Relaxed structures from a DFT study of these cases:
- Ag (Fm-3m)
- pseudomorphic Ag on Pt(110)

They can include metastable forms and reference structures, such as a clean host or a free molecule. Learned potentials proposed many of the starting structures, and made any amorphous part.

A clean slab (Pt11), relaxed in r2SCAN+rVV10 with the first 3 atoms held:
11
Lattice="2.7759 0 0 0 3.9257 0 0 0 35.9" pbc="T T F"
Pt 0 0 2
Pt 1.388 1.963 3.388
Pt 0 0 4.776
Pt 1.388 1.963 6.174
Pt 0 0 7.557
Pt 1.388 1.963 8.942
Pt 0 0 10.328
Pt 1.388 1.963 11.716
Pt 0 0 13.076
Pt 1.388 1.963 14.579
Pt 0 0 15.755

Whole layers (AgPt11), relaxed in r2SCAN+rVV10 with the first 3 atoms held:
12
Lattice="2.7759 0 0 0 3.9257 0 0 0 35.9" pbc="T T F"
Pt 0 0 2
Pt 1.388 1.963 3.388
Pt 0 0 4.776
Pt 1.385 1.963 6.175
Pt 2.771 0 7.547
Pt 1.382 1.963 8.947
Pt 2.768 0 10.317
Pt 1.379 1.963 11.714
Pt 2.766 0 13.104
Pt 1.378 1.963 14.515
Pt 2.765 0 15.903
Ag 1.377 1.963 17.353

A clean slab (Pt11), relaxed in PBEsol with the first 3 atoms held:
11
Lattice="2.7707 0 0 0 3.9184 0 0 0 35.8332" pbc="T T F"
Pt 0 0 1.996
Pt 1.385 1.959 3.382
Pt 0 0 4.767
Pt 1.385 1.959 6.158
Pt 0 0 7.54
Pt 1.385 1.959 8.921
Pt 0 0 10.302
Pt 1.385 1.959 11.69
Pt 0 0 13.044
Pt 1.385 1.959 14.541
Pt 0 0 15.717

Whole layers (AgPt11), relaxed in PBEsol with the first 3 atoms held:
12
Lattice="2.7707 0 0 0 3.9184 0 0 0 35.8332" pbc="T T F"
Pt 0 0 1.996
Pt 1.385 1.959 3.382
Pt 0 0 4.767
Pt 1.389 1.959 6.16
Pt 0.008 0 7.531
Pt 1.398 1.959 8.926
Pt 0.015 0 10.295
Pt 1.403 1.959 11.688
Pt 0.02 0 13.074
Pt 1.407 1.959 14.477
Pt 0.023 0 15.864
Ag 1.409 1.959 17.291

A clean slab (Pt11), relaxed in rev-vdW-DF2 with the first 3 atoms held:
11
Lattice="2.7964 0 0 0 3.9547 0 0 0 36.1653" pbc="T T F"
Pt 0 0 2.015
Pt 1.398 1.977 3.413
Pt 0 0 4.811
Pt 1.398 1.977 6.218
Pt 0 0 7.611
Pt 1.398 1.977 9.005
Pt 0 0 10.4
Pt 1.398 1.977 11.8
Pt 0 0 13.168
Pt 1.398 1.977 14.678
Pt 0 0 15.871

Whole layers (AgPt11), relaxed in rev-vdW-DF2 with the first 3 atoms held:
12
Lattice="2.7964 0 0 0 3.9547 0 0 0 36.1653" pbc="T T F"
Pt 0 0 2.015
Pt 1.398 1.977 3.413
Pt 0 0 4.811
Pt 1.396 1.977 6.219
Pt 2.792 0 7.602
Pt 1.392 1.977 9.01
Pt 2.789 0 10.391
Pt 1.389 1.977 11.798
Pt 2.786 0 13.197
Pt 1.387 1.977 14.617
Pt 2.784 0 16.012
Ag 1.385 1.977 17.476

A clean slab (Pt11), relaxed in RPBE with the first 3 atoms held:
11
Lattice="2.8235 0 0 0 3.993 0 0 0 36.5153" pbc="T T F"
Pt 0 0 2.034
Pt 1.412 1.997 3.446
Pt 0 0 4.858
Pt 1.412 1.997 6.28
Pt 0 0 7.685
Pt 1.412 1.997 9.092
Pt 0 0 10.502
Pt 1.412 1.997 11.913
Pt 0 0 13.294
Pt 1.412 1.997 14.829
Pt 0 0 16.018

Whole layers (AgPt11), relaxed in RPBE with the first 3 atoms held:
12
Lattice="2.8235 0 0 0 3.993 0 0 0 36.5153" pbc="T T F"
Pt 0 0 2.034
Pt 1.412 1.997 3.446
Pt 0 0 4.858
Pt 1.408 1.997 6.281
Pt 2.816 0 7.675
Pt 1.4 1.997 9.099
Pt 2.809 0 10.492
Pt 1.395 1.996 11.914
Pt 2.805 0 13.324
Pt 1.392 1.996 14.765
Pt 2.803 0 16.164
Ag 1.391 1.996 17.677

Whole layers (Ag2Pt11), relaxed in PBEsol with the first 3 atoms held:
13
Lattice="2.7707 0 0 0 3.9184 0 0 0 35.8332" pbc="T T F"
Pt 0 0 1.996
Pt 1.385 1.959 3.382
Pt 0 0 4.767
Pt 1.383 1.959 6.159
Pt 2.766 0 7.536
Pt 1.379 1.959 8.922
Pt 2.762 0 10.303
Pt 1.375 1.959 11.688
Pt 2.759 0 13.077
Pt 1.373 1.959 14.478
Pt 2.758 0 15.842
Ag 1.372 1.959 17.336
Ag 2.757 0 18.722

Whole layers (Ag2Pt11), relaxed in rev-vdW-DF2 with the first 3 atoms held:
13
Lattice="2.7964 0 0 0 3.9547 0 0 0 36.1653" pbc="T T F"
Pt 0 0 2.015
Pt 1.398 1.977 3.413
Pt 0 0 4.811
Pt 1.398 1.977 6.219
Pt 0 0 7.607
Pt 1.398 1.977 9.007
Pt 0 0 10.4
Pt 1.398 1.977 11.799
Pt 0 0 13.201
Pt 1.398 1.977 14.617
Pt 0 0 15.996
Ag 1.398 1.977 17.508
Ag 0 0 18.936

Whole layers (Ag2Pt11), relaxed in RPBE with the first 3 atoms held:
13
Lattice="2.8235 0 0 0 3.993 0 0 0 36.5153" pbc="T T F"
Pt 0 0 2.034
Pt 1.412 1.997 3.446
Pt 0 0 4.858
Pt 1.411 1.997 6.28
Pt 2.823 0 7.681
Pt 1.41 1.997 9.095
Pt 2.822 0 10.502
Pt 1.41 1.997 11.914
Pt 2.821 0 13.329
Pt 1.41 1.997 14.761
Pt 2.821 0 16.152
Ag 1.409 1.997 17.699
Ag 2.821 0 19.196

Whole layers (Ag2Pt11, net moment 1.7 μB), relaxed in r2SCAN+rVV10 with the first 3 atoms held:
13
Lattice="2.7759 0 0 0 3.9257 0 0 0 35.9" pbc="T T F"
Pt 0 0 2
Pt 1.388 1.963 3.388
Pt 0 0 4.776
Pt 1.387 1.963 6.175
Pt 2.775 0 7.554
Pt 1.388 1.963 8.944
Pt 0.001 0 10.327
Pt 1.389 1.963 11.716
Pt 0.001 0 13.109
Pt 1.388 1.963 14.517
Pt 2.775 0 15.888
Ag 1.388 1.963 17.392
Ag 0 0 18.802

Whole layers (Ag3Pt11), relaxed in PBEsol with the first 3 atoms held:
14
Lattice="2.7707 0 0 0 3.9184 0 0 0 35.8332" pbc="T T F"
Pt 0 0 1.996
Pt 1.385 1.959 3.382
Pt 0 0 4.767
Pt 1.386 1.959 6.161
Pt 0.001 0 7.532
Pt 1.387 1.959 8.927
Pt 0.002 0 10.299
Pt 1.388 1.959 11.691
Pt 0.003 0 13.082
Pt 1.389 1.959 14.481
Pt 0.003 0 15.854
Ag 1.388 1.959 17.321
Ag 0.003 0 18.799
Ag 1.388 1.959 20.223

Whole layers (Ag3Pt11), relaxed in rev-vdW-DF2 with the first 3 atoms held:
14
Lattice="2.7964 0 0 0 3.9547 0 0 0 36.1653" pbc="T T F"
Pt 0 0 2.015
Pt 1.398 1.977 3.413
Pt 0 0 4.811
Pt 1.398 1.977 6.22
Pt 2.796 0 7.603
Pt 1.398 1.977 9.012
Pt 2.796 0 10.396
Pt 1.397 1.977 11.801
Pt 2.796 0 13.206
Pt 1.397 1.977 14.619
Pt 2.796 0 16.006
Ag 1.398 1.977 17.492
Ag 2.796 0 18.992
Ag 1.397 1.977 20.463

Whole layers (Ag3Pt11), relaxed in RPBE with the first 3 atoms held:
14
Lattice="2.8235 0 0 0 3.993 0 0 0 36.5153" pbc="T T F"
Pt 0 0 2.034
Pt 1.412 1.997 3.446
Pt 0 0 4.858
Pt 1.409 1.997 6.282
Pt 2.818 0 7.676
Pt 1.403 1.997 9.1
Pt 2.812 0 10.498
Pt 1.398 1.997 11.915
Pt 2.807 0 13.336
Pt 1.394 1.997 14.763
Pt 2.804 0 16.161
Ag 1.391 1.997 17.684
Ag 2.802 0 19.247
Ag 1.39 1.997 20.792

Whole layers (Ag3Pt11, net moment 2.1 μB), relaxed in r2SCAN+rVV10 with the first 3 atoms held:
14
Lattice="2.7759 0 0 0 3.9257 0 0 0 35.9" pbc="T T F"
Pt 0 0 2
Pt 1.388 1.963 3.388
Pt 0 0 4.776
Pt 1.388 1.963 6.179
Pt 0 0 7.553
Pt 1.388 1.963 8.952
Pt 0 0 10.332
Pt 1.388 1.963 11.721
Pt 0 0.001 13.124
Pt 1.388 1.964 14.52
Pt 0 0.001 15.916
Ag 1.388 1.964 17.348
Ag 1.388 0.001 19.153
Ag 1.388 1.964 20.965

Whole layers (Ag3Pt11, net moment 1.6 μB), relaxed in r2SCAN+rVV10 with the first 3 atoms held:
14
Lattice="2.7759 0 0 0 3.9257 0 0 0 35.9" pbc="T T F"
Pt 0 0 2
Pt 1.388 1.963 3.388
Pt 0 0 4.776
Pt 1.388 1.963 6.177
Pt 0 0 7.55
Pt 1.388 1.963 8.948
Pt 0 0 10.326
Pt 1.388 1.963 11.721
Pt 0 0 13.108
Pt 1.388 1.963 14.553
Pt 0 0 15.832
Ag 0 1.963 17.615
Ag 1.388 0 18.938
Ag 1.388 1.963 20.761

Whole layers (Ag3Pt11, net moment 1.6 μB), relaxed in r2SCAN+rVV10 with the first 3 atoms held:
14
Lattice="2.7759 0 0 0 3.9257 0 0 0 35.9" pbc="T T F"
Pt 0 0 2
Pt 1.388 1.963 3.388
Pt 0 0 4.776
Pt 1.388 1.963 6.177
Pt 0 0 7.551
Pt 1.388 1.963 8.95
Pt 0 0 10.326
Pt 1.388 1.963 11.725
Pt 0 0 13.107
Pt 1.388 1.963 14.566
Pt 0 0 15.826
Ag 0 1.963 17.623
Ag 0 0 19.445
Ag 1.388 1.963 20.793

Whole layers (Ag3Pt11, net moment 1.2 μB), relaxed in r2SCAN+rVV10 with the first 3 atoms held:
14
Lattice="2.7759 0 0 0 3.9257 0 0 0 35.9" pbc="T T F"
Pt 0 0 2
Pt 1.388 1.963 3.388
Pt 0 0 4.776
Pt 1.387 1.963 6.176
Pt 2.775 0 7.548
Pt 1.387 1.963 8.948
Pt 2.774 0 10.322
Pt 1.385 1.963 11.717
Pt 2.772 0 13.113
Pt 1.382 1.963 14.517
Pt 2.769 0 15.895
Ag 1.38 1.963 17.372
Ag 2.767 0 18.861
Ag 1.379 1.963 20.313

Whole layers (AgPt11, net moment 1.1 μB), relaxed in r2SCAN+rVV10 with the first 3 atoms held:
12
Lattice="2.7759 0 0 0 3.9257 0 0 0 35.9" pbc="T T F"
Pt 0 0 2
Pt 1.388 1.963 3.388
Pt 0 0 4.776
Pt 1.389 1.963 6.176
Pt 0.002 0 7.55
Pt 1.39 1.963 8.957
Pt 0.003 0 10.321
Pt 1.391 1.963 11.74
Pt 0.004 0 13.112
Pt 1.392 1.963 14.475
Ag 0.004 0 15.973
Pt 1.392 1.963 17.203

Whole layers (AgPt11), relaxed in PBEsol with the first 3 atoms held:
12
Lattice="2.7707 0 0 0 3.9184 0 0 0 35.8332" pbc="T T F"
Pt 0 0 1.996
Pt 1.385 1.959 3.382
Pt 0 0 4.767
Pt 1.386 1.959 6.161
Pt 0.002 0 7.533
Pt 1.389 1.959 8.935
Pt 0.004 0 10.298
Pt 1.391 1.959 11.71
Pt 0.006 0 13.081
Pt 1.392 1.959 14.441
Ag 0.007 0 15.933
Pt 1.392 1.959 17.156

Whole layers (AgPt11), relaxed in rev-vdW-DF2 with the first 3 atoms held:
12
Lattice="2.7964 0 0 0 3.9547 0 0 0 36.1653" pbc="T T F"
Pt 0 0 2.015
Pt 1.398 1.977 3.413
Pt 0 0 4.811
Pt 1.4 1.977 6.22
Pt 0.004 0 7.604
Pt 1.405 1.977 9.019
Pt 0.008 0 10.394
Pt 1.408 1.977 11.82
Pt 0.011 0 13.203
Pt 1.41 1.977 14.577
Ag 0.012 0 16.085
Pt 1.41 1.977 17.328

Whole layers (AgPt11), relaxed in RPBE with the first 3 atoms held:
12
Lattice="2.8235 0 0 0 3.993 0 0 0 36.5153" pbc="T T F"
Pt 0 0 2.034
Pt 1.412 1.997 3.446
Pt 0 0 4.858
Pt 1.413 1.997 6.282
Pt 0.002 0 7.678
Pt 1.415 1.996 9.108
Pt 0.004 0 10.494
Pt 1.417 1.996 11.937
Pt 0.005 0 13.331
Pt 1.418 1.996 14.719
Ag 0.006 0 16.257
Pt 1.418 1.996 17.514
